Relaxed surfaces of CaZn2N2 (P-3m1)

Miller indices refer to the conventional cell with roughly a = 3.4 Å, c = 6.0 Å. A slab's termination, or an adsorbate's site, needn't be the most stable one. Unless it was free, the lattice is the bulk crystal's, which may come from another functional.

A (0001) slab (3 Ca, 6 N and 6 Zn atoms), relaxed in r2SCAN+D3(BJ):
15
Lattice="3.4238 0 0 -1.7119 2.9651 0 0 0 31.2029" pbc="T T F"
Zn 1.712 0.988 7.555
N 0 1.977 8.069
Ca 0 0 9.653
N 1.712 0.988 11.206
Zn 0 1.977 11.806
Zn 1.712 0.988 13.451
N 0 1.977 14.052
Ca 0 0 15.601
N 1.712 0.988 17.151
Zn 0 1.977 17.752
Zn 1.712 0.988 19.397
N 0 1.977 19.997
Ca 0 0 21.55
N 1.712 0.988 23.133
Zn 0 1.977 23.648

A (0001) slab (4 Ca, 8 N and 8 Zn atoms), relaxed in r2SCAN+D3(BJ) with the first 6 atoms held:
20
Lattice="3.4238 0 0 -1.7119 2.9651 0 0 0 37.1454" pbc="T T F"
Ca 0 0 15.601
N 1.712 0.988 17.151
Zn 0 1.977 17.75
Zn 1.712 0.988 19.395
N 0 1.977 19.995
Ca 0 0 21.544
Zn 1.712 0.988 7.555
N 0 1.977 8.069
Ca 0 0 9.653
N 1.712 0.988 11.206
Zn 0 1.977 11.806
Zn 1.712 0.988 13.451
N 0 1.977 14.052
N 1.712 0.988 23.093
Zn 0 1.977 23.695
Zn 1.712 0.988 25.339
N 0 1.977 25.94
Ca 0 0 27.492
N 1.712 0.988 29.076
Zn 0 1.977 29.591
